Relaxed surfaces of NiCr3Si4 (R3)

Miller indices refer to the conventional cell with roughly a = 6.5 Å, c = 7.9 Å. A slab's termination, or an adsorbate's site, needn't be the most stable one. Unless it was free, the lattice is the bulk crystal's, which may come from another functional.

A (10-11) slab (18 Cr, 6 Ni and 24 Si atoms), relaxed in r2SCAN with the first 16 atoms held:
48
Lattice="6.4682 0 0 -0.0063 6.4609 0 0 0 26.7664" pbc="T T F"
Cr 3.245 0.867 11.72
Cr 0.008 4.098 11.72
Si 2.252 3.213 11.783
Si 5.483 6.443 11.783
Si 4.876 2.56 12.638
Si 1.639 5.79 12.638
Cr 0.757 1.604 12.747
Cr 3.988 4.835 12.747
Cr 4.918 0.695 14.033
Cr 1.681 3.925 14.033
Si 2.717 1.639 14.111
Si 5.948 4.869 14.111
Ni 0.995 0.002 15.046
Si 0.07 2.207 14.955
Ni 4.226 3.233 15.046
Si 3.301 5.437 14.955
Cr 3.284 0.78 7.234
Si 2.4 3.12 7.237
Cr 0.047 4.011 7.234
Si 5.631 6.35 7.237
Cr 0.601 1.679 8.12
Si 4.719 2.666 8.141
Cr 3.832 4.909 8.12
Si 1.482 5.896 8.141
Cr 4.799 0.726 9.459
Cr 1.562 3.957 9.459
Si 2.546 1.679 9.588
Si 5.777 4.909 9.588
Si 6.426 2.23 10.386
Si 3.189 5.46 10.386
Ni 0.895 0.035 10.471
Ni 4.126 3.266 10.471
Cr 3.343 0.84 16.313
Si 2.358 3.185 16.346
Cr 0.106 4.07 16.313
Si 5.589 6.416 16.346
Si 4.975 2.502 17.21
Si 1.738 5.732 17.21
Cr 0.845 1.59 17.346
Cr 4.076 4.82 17.346
Cr 4.959 0.508 18.627
Cr 1.722 3.739 18.627
Si 2.752 1.443 18.863
Si 5.983 4.673 18.863
Ni 4.178 3.194 19.325
Ni 0.941 6.424 19.325
Si 6.351 2.267 19.498
Si 3.113 5.498 19.498

A (11-20) slab (12 Cr, 4 Ni and 16 Si atoms, net moment 0.6 μB), relaxed in r2SCAN with the first 12 atoms held:
32
Lattice="4.5815 0 0 0.154 6.4664 0 0 0 26.8659" pbc="T T F"
Si 0.723 2.235 11.017
Ni 4.033 4.131 11.061
Cr 2.954 1.611 11.746
Cr 0.755 6.46 11.901
Cr 1.717 3.948 12.646
Si 3.126 5.875 12.691
Si 3.903 3.209 13.265
Si 1.545 1.603 13.601
Si 0.776 5.466 14.248
Ni 3.932 0.895 14.292
Cr 3.007 4.841 14.977
Cr 0.654 3.224 15.132
Si 1.738 1.049 7.159
Si 0.76 5.447 7.688
Ni 3.972 0.882 7.981
Cr 3.021 4.944 8.336
Cr 0.78 3.095 8.483
Si 3.097 2.632 9.378
Cr 1.652 0.673 9.522
Si 4.001 6.416 10.068
Si 1.684 4.818 10.362
Cr 1.638 0.729 15.886
Si 3.004 2.629 15.858
Si 3.998 6.465 16.478
Si 1.621 4.826 16.829
Ni 3.98 4.135 17.417
Si 0.718 2.224 17.531
Cr 2.982 1.64 18.305
Cr 0.754 6.415 18.407
Cr 1.608 3.899 19.108
Si 3.092 5.804 19.098
Si 3.898 3.591 19.747

A (01-12) slab (12 Cr, 4 Ni and 16 Si atoms, net moment 1.7 μB), relaxed in r2SCAN with the first 12 atoms held:
32
Lattice="4.5815 0 0 0.048 6.4607 0 0 0 26.8049" pbc="T T F"
Cr 1.866 4.85 11.679
Ni 4.182 6.435 11.861
Si 1.747 0.666 12.568
Cr 3.156 2.52 12.575
Si 0.925 3.25 13.198
Si 3.275 4.807 13.606
Si 4.105 1.003 14.174
Cr 0.904 5.597 14.191
Cr 1.919 1.622 14.913
Ni 4.235 3.207 15.095
Si 1.848 3.899 15.801
Cr 3.257 5.753 15.808
Si 2.954 4.397 7.274
Cr 0.72 5.33 7.644
Si 4.104 1.004 7.965
Cr 1.808 1.69 8.289
Ni 4.118 3.169 8.761
Cr 3.084 5.762 9.332
Si 1.744 3.836 9.41
Si 0.832 0.012 9.922
Si 3.113 1.578 10.376
Cr 0.784 2.337 10.979
Si 4.069 4.252 10.958
Si 0.971 0.005 16.439
Si 3.319 1.623 16.85
Cr 0.972 2.322 17.361
Si 4.229 4.235 17.433
Ni 4.244 0.01 18.246
Cr 2.006 4.718 18.278
Si 1.93 0.62 18.908
Cr 3.352 2.608 19.101
Si 1.066 2.747 19.805

A (3-1-21) slab (36 Cr, 12 Ni and 48 Si atoms), relaxed in r2SCAN with the first 32 atoms held:
96
Lattice="9.1468 0 0 -0.0908 10.174 0 0 0 25.2309" pbc="T T F"
Si 2.839 6.178 11.254
Si 7.412 6.178 11.254
Ni 3.871 1.153 11.355
Ni 8.444 1.153 11.355
Cr 2.793 3.783 11.433
Cr 7.366 3.783 11.433
Si 3.717 8.785 11.589
Si 8.29 8.785 11.589
Si 1.509 0.301 11.682
Si 6.083 0.301 11.682
Cr 0.502 5.349 11.793
Cr 5.075 5.349 11.793
Si 0.58 2.956 11.92
Si 5.153 2.956 11.92
Cr 1.492 7.958 11.918
Cr 6.065 7.958 11.918
Si 2.834 2.098 13.31
Si 7.407 2.098 13.31
Ni 3.775 7.247 13.412
Ni 8.348 7.247 13.412
Cr 2.697 9.878 13.49
Cr 7.27 9.878 13.49
Si 3.712 4.705 13.645
Si 8.285 4.705 13.645
Si 1.413 6.395 13.738
Si 5.987 6.395 13.738
Cr 0.496 1.27 13.85
Cr 5.07 1.27 13.85
Cr 1.487 3.879 13.975
Cr 6.06 3.879 13.975
Si 0.484 9.05 13.977
Si 5.057 9.05 13.977
Si 3.028 4.292 7.161
Si 7.602 4.292 7.161
Cr 2.792 1.794 7.262
Cr 7.366 1.794 7.262
Si 3.883 6.753 7.372
Si 8.456 6.753 7.372
Ni 3.685 9.155 7.425
Ni 8.258 9.155 7.425
Si 1.379 8.706 7.508
Si 5.952 8.706 7.508
Cr 0.668 3.31 7.579
Cr 5.242 3.31 7.579
Si 0.495 0.839 7.772
Si 5.069 0.839 7.772
Cr 1.576 6.08 7.845
Cr 6.149 6.08 7.845
Si 2.932 0.085 9.276
Si 7.505 0.085 9.276
Ni 3.856 5.263 9.315
Ni 8.429 5.263 9.315
Cr 2.695 7.856 9.375
Cr 7.268 7.856 9.375
Si 3.774 2.747 9.498
Si 8.348 2.747 9.498
Si 1.489 4.331 9.616
Si 6.063 4.331 9.616
Cr 1.526 1.83 9.795
Cr 6.099 1.83 9.795
Cr 0.471 9.453 9.765
Cr 5.044 9.453 9.765
Si 0.467 7.096 9.926
Si 5.04 7.096 9.926
Ni 3.749 3.16 15.444
Ni 8.323 3.16 15.444
Si 2.767 8.16 15.38
Si 7.341 8.16 15.38
Cr 2.684 5.771 15.558
Cr 7.258 5.771 15.558
Si 3.721 0.683 15.666
Si 8.294 0.683 15.666
Si 1.437 2.315 15.804
Si 6.01 2.315 15.804
Cr 0.44 7.372 15.938
Cr 5.014 7.372 15.938
Cr 1.427 10.007 15.985
Cr 6.001 10.007 15.985
Si 0.456 4.946 16.059
Si 5.03 4.946 16.059
Ni 3.759 9.216 17.317
Ni 8.332 9.216 17.317
Si 2.817 4.168 17.542
Si 7.39 4.168 17.542
Cr 2.722 1.67 17.733
Cr 7.295 1.67 17.733
Si 3.535 6.78 17.781
Si 8.108 6.78 17.781
Si 1.547 8.526 17.836
Si 6.121 8.526 17.836
Cr 0.49 3.278 18.029
Cr 5.063 3.278 18.029
Si 0.457 0.815 18.064
Si 5.031 0.815 18.064
Cr 1.295 6.046 18.085
Cr 5.869 6.046 18.085
